Relaxed structures from a DFT study of a Si dangling bond (backed by three C) near the interface of Al2O3 on 4H-SiC(0001)

They can include metastable forms and reference structures, such as a clean host or a free molecule. Learned potentials proposed many of the starting structures, and made any amorphous part.

A reaction's end (Al50C75H4O81Si75), relaxed in HSE06:
285
Lattice="11.0974 0 0 -0.4268 11.0892 0 0.2194 0.2714 24.2736" pbc="T T T"
C 8.168 0.787 0.126
C 10.316 3.072 0.224
C 7.305 3.737 0.217
C 4.272 4.428 0.181
C 6.476 6.646 0.228
C 0.427 8.199 0.209
C 5.576 9.617 0.185
C 0.047 0.081 0.29
C 5.165 1.508 0.32
C 3.42 7.507 0.277
C 8.669 8.903 0.255
C 2.578 10.47 0.272
C 2.206 2.328 0.371
C 1.281 5.226 0.367
C 9.451 5.969 0.429
Si 6.475 0.255 0.808
Si 8.597 2.511 0.795
Si 5.598 3.26 0.847
Si 4.729 6.182 0.769
Si 6.885 8.392 0.795
Si 0.45 1.831 0.884
Si 7.723 5.44 0.906
Si 1.693 7.006 0.867
Si 3.91 9.201 0.904
Si 0.865 9.89 0.886
Si 8.991 10.671 0.859
Si 3.48 1.063 0.986
Si 2.626 4.046 1.002
Si 9.904 7.691 0.991
Si 10.697 4.731 1.056
C 6.462 0.288 2.726
C 8.593 2.513 2.726
C 4.728 6.217 2.705
C 6.899 8.43 2.714
C 3.464 1.05 2.829
C 0.484 1.795 2.779
C 5.595 3.26 2.751
C 2.609 4.016 2.848
C 7.726 5.463 2.79
C 1.742 6.959 2.774
C 9.873 7.698 2.845
C 3.882 9.197 2.778
C 0.907 9.917 2.777
C 9.015 10.659 2.757
C 10.711 4.732 2.885
Si 1.748 0.549 3.419
Si 9.862 1.294 3.394
Si 6.885 2.019 3.364
Si 3.905 2.782 3.435
Si 8.989 4.226 3.433
Si 6.012 4.987 3.384
Si 3.039 5.751 3.412
Si 8.152 7.196 3.408
Si 5.179 7.94 3.355
Si 2.179 8.683 3.41
Si 10.292 9.433 3.419
Si 7.309 10.153 3.378
Si 4.337 10.904 3.412
Si 0.903 3.502 3.462
Si 0.052 6.47 3.459
C 1.754 0.548 5.307
C 9.865 1.294 5.294
C 6.878 2.022 5.272
C 3.897 2.773 5.317
C 0.907 3.503 5.337
C 9.002 4.238 5.318
C 6.018 4.987 5.279
C 3.04 5.736 5.303
C 0.05 6.465 5.333
C 8.151 7.204 5.299
C 5.173 7.941 5.263
C 2.184 8.68 5.303
C 10.294 9.432 5.306
C 7.305 10.154 5.279
C 4.323 10.903 5.296
Si 6.456 0.299 5.912
Si 3.466 1.044 5.923
Si 0.475 1.776 5.937
Si 8.575 2.516 5.925
Si 5.611 3.264 5.916
Si 2.617 4.008 5.939
Si 10.714 4.736 5.945
Si 7.722 5.479 5.923
Si 4.751 6.22 5.908
Si 1.757 6.955 5.936
Si 9.859 7.704 5.925
Si 6.872 8.433 5.92
Si 3.898 9.176 5.912
Si 0.906 9.911 5.932
Si 9.007 10.658 5.919
C 6.446 0.297 7.798
C 3.466 1.046 7.805
C 0.481 1.775 7.819
C 8.572 2.517 7.812
C 5.615 3.269 7.8
C 2.618 4.006 7.825
C 10.716 4.736 7.827
C 7.731 5.485 7.803
C 4.762 6.208 7.793
C 1.761 6.943 7.819
C 9.859 7.705 7.802
C 6.865 8.432 7.809
C 3.897 9.171 7.806
C 0.91 9.901 7.82
C 9.005 10.658 7.804
Si 8.14 0.791 8.437
Si 5.178 1.544 8.421
Si 2.193 2.28 8.446
Si 10.282 3.001 8.433
Si 4.336 4.496 8.447
Si 9.432 5.986 8.443
Si 3.493 7.423 8.386
Si 0.464 8.172 8.448
Si 8.569 8.931 8.439
Si 10.722 11.131 8.435
Si 7.313 3.777 8.452
Si 1.329 5.223 8.462
Si 6.452 6.701 8.467
Si 5.597 9.664 8.458
Si 2.615 10.419 8.45
H 2.553 8.291 9.777
C 8.117 0.791 10.331
C 5.174 1.561 10.291
C 10.265 2.989 10.31
C 4.328 4.504 10.326
C 9.442 6.008 10.313
C 6.427 6.706 10.345
C 3.281 7.609 10.277
C 8.552 8.946 10.314
C 10.722 11.121 10.317
C 2.19 2.295 10.352
C 7.321 3.804 10.367
C 1.315 5.204 10.373
C 0.445 8.168 10.354
C 5.589 9.673 10.367
C 2.606 10.456 10.367
Si 0.47 1.769 10.896
Si 8.552 2.51 10.894
Si 5.618 3.277 10.91
Si 2.633 4.013 10.947
Si 10.668 4.724 10.938
Si 8.99 10.66 10.905
Si 6.407 0.316 10.979
Si 3.482 1.093 10.956
Si 7.768 5.555 11.031
Si 1.676 6.902 11.013
Si 9.824 7.734 10.961
Si 6.858 8.419 10.999
Si 3.901 9.239 10.998
Si 0.895 9.892 10.963
Si 4.796 6.165 11.223
H 0.496 1.721 12.37
O 10.549 4.663 12.518
O 9.074 10.741 12.538
O 6.188 0.389 12.611
O 3.633 1.183 12.631
O 8.442 2.442 12.556
O 5.619 3.202 12.585
O 2.778 4.009 12.628
O 9.731 7.909 12.614
O 6.907 8.311 12.597
O 3.78 9.308 12.632
O 0.887 9.684 12.603
O 7.974 5.735 12.656
O 1.787 6.885 12.658
Al 4.033 2.925 13.546
Al 4.252 10.885 13.494
Al 8.096 7.436 13.553
Al 9.568 1.043 13.749
Al 6.911 2.352 13.732
Al 9.366 4.082 13.671
Al 1.994 8.5 13.698
Al 10.153 9.438 13.694
Al 2.601 5.446 13.906
O 10.34 2.61 14.133
O 10.473 11.116 14.412
O 7.963 1.03 14.602
O 5.13 1.939 14.621
O 7.744 3.769 14.578
O 8.686 8.916 14.619
O 2.707 10.153 14.608
O 3.953 4.4 14.723
O 2.882 7.107 14.725
O 0.464 8.777 14.784
O 2.021 1.671 14.895
O 1.29 4.559 14.943
Al 1.081 11.054 14.887
Al 0.716 2.811 15.056
O 9.78 5.199 15.061
O 7.645 6.819 15.241
O 5.143 10.491 15.151
Al 7.964 5.135 15.718
Al 6.689 11.192 15.784
Al 0.163 5.487 15.966
Al 3.813 9.626 16.067
Al 4.743 1.376 16.24
Al 8.151 8.386 16.223
Al 4.445 4.396 16.413
Al 2.841 7.171 16.483
O 10.96 2.4 16.635
O 0.978 6.895 16.62
Al 0.372 8.622 16.61
O 0.577 10.681 16.631
O 6.23 4.379 16.756
O 4.525 8.019 16.83
O 6.401 1.394 16.89
O 2.305 8.89 16.852
O 7.365 10.021 16.901
O 3.467 11.129 17.034
O 4.052 2.776 17.13
O 9.704 8.463 17.156
O 8.882 5.069 17.321
O 3.256 5.54 17.26
Al 0.232 0.957 17.57
O 0.352 4.71 17.628
Al 6.852 2.955 17.695
Al 10.04 3.578 17.747
O 7.288 7.454 17.714
Al 1.916 10.447 17.861
O 8.532 2.633 18.09
Al 5.626 7.789 18.206
O 1.843 1.103 18.387
Al 1.882 5.172 18.409
Al 8.636 6.481 18.36
O 9.655 11.234 18.545
Al 3.28 2.114 18.573
O 0.579 9.064 18.629
Al 7.126 10.317 18.686
O 5.547 9.488 18.895
Al 9.897 9.069 18.979
O 10.635 2.622 19.232
O 2.378 3.557 19.2
Al 9.15 1.467 19.399
O 6.163 3.465 19.361
O 9.814 7.241 19.422
O 2.695 9.996 19.353
O 4.6 1.19 19.483
O 5.359 6.464 19.517
O 7.371 0.818 19.55
O 8.192 9.309 19.617
O 1.696 6.432 19.683
Al 4.305 10.469 19.677
O 8.129 5.517 19.767
Al 1.78 8.42 19.841
Al 6.473 5.121 19.948
Al 1.014 2.838 20.114
Al 5.919 2.053 20.455
O 3.377 8.126 20.614
Al 9.426 6.293 20.925
O 10.207 9.699 20.968
O 1.513 1.371 21.054
Al 4.425 6.89 21.062
O 9.614 1.161 21.203
O 0.68 4.177 21.196
Al 1.504 5.81 21.427
Al 8.515 9.19 21.415
O 4.507 10.323 21.442
Al 11.149 0.266 21.499
O 1.368 9.084 21.526
O 4.419 2.555 21.612
O 3.422 5.47 21.609
O 11.02 6.842 21.733
O 8.278 7.401 21.714
O 7.203 2.341 21.792
O 6.446 5.147 21.784
O 5.725 7.874 21.859
O 9.245 4.696 22.017
Al 3.025 9.328 22.046
O 7.263 10.359 21.972
Al 2.984 1.443 22.134
Al 8.255 0.943 22.382
Al 7.656 3.958 22.523
Al -0.012 8.527 22.53
Al 5.748 9.592 22.493
Al 3.94 4.064 22.623
Al 6.884 6.784 22.573
Al 10.839 4.216 22.739
O 2.755 10.962 23.046
O 3.53 8.056 23.14
O 9.354 9.14 23.132
O 0.376 0.338 23.151
O 2.609 2.814 23.191
O 1.225 5.263 23.227
H 5.358 1.774 23.5
H 9.723 6.288 23.615
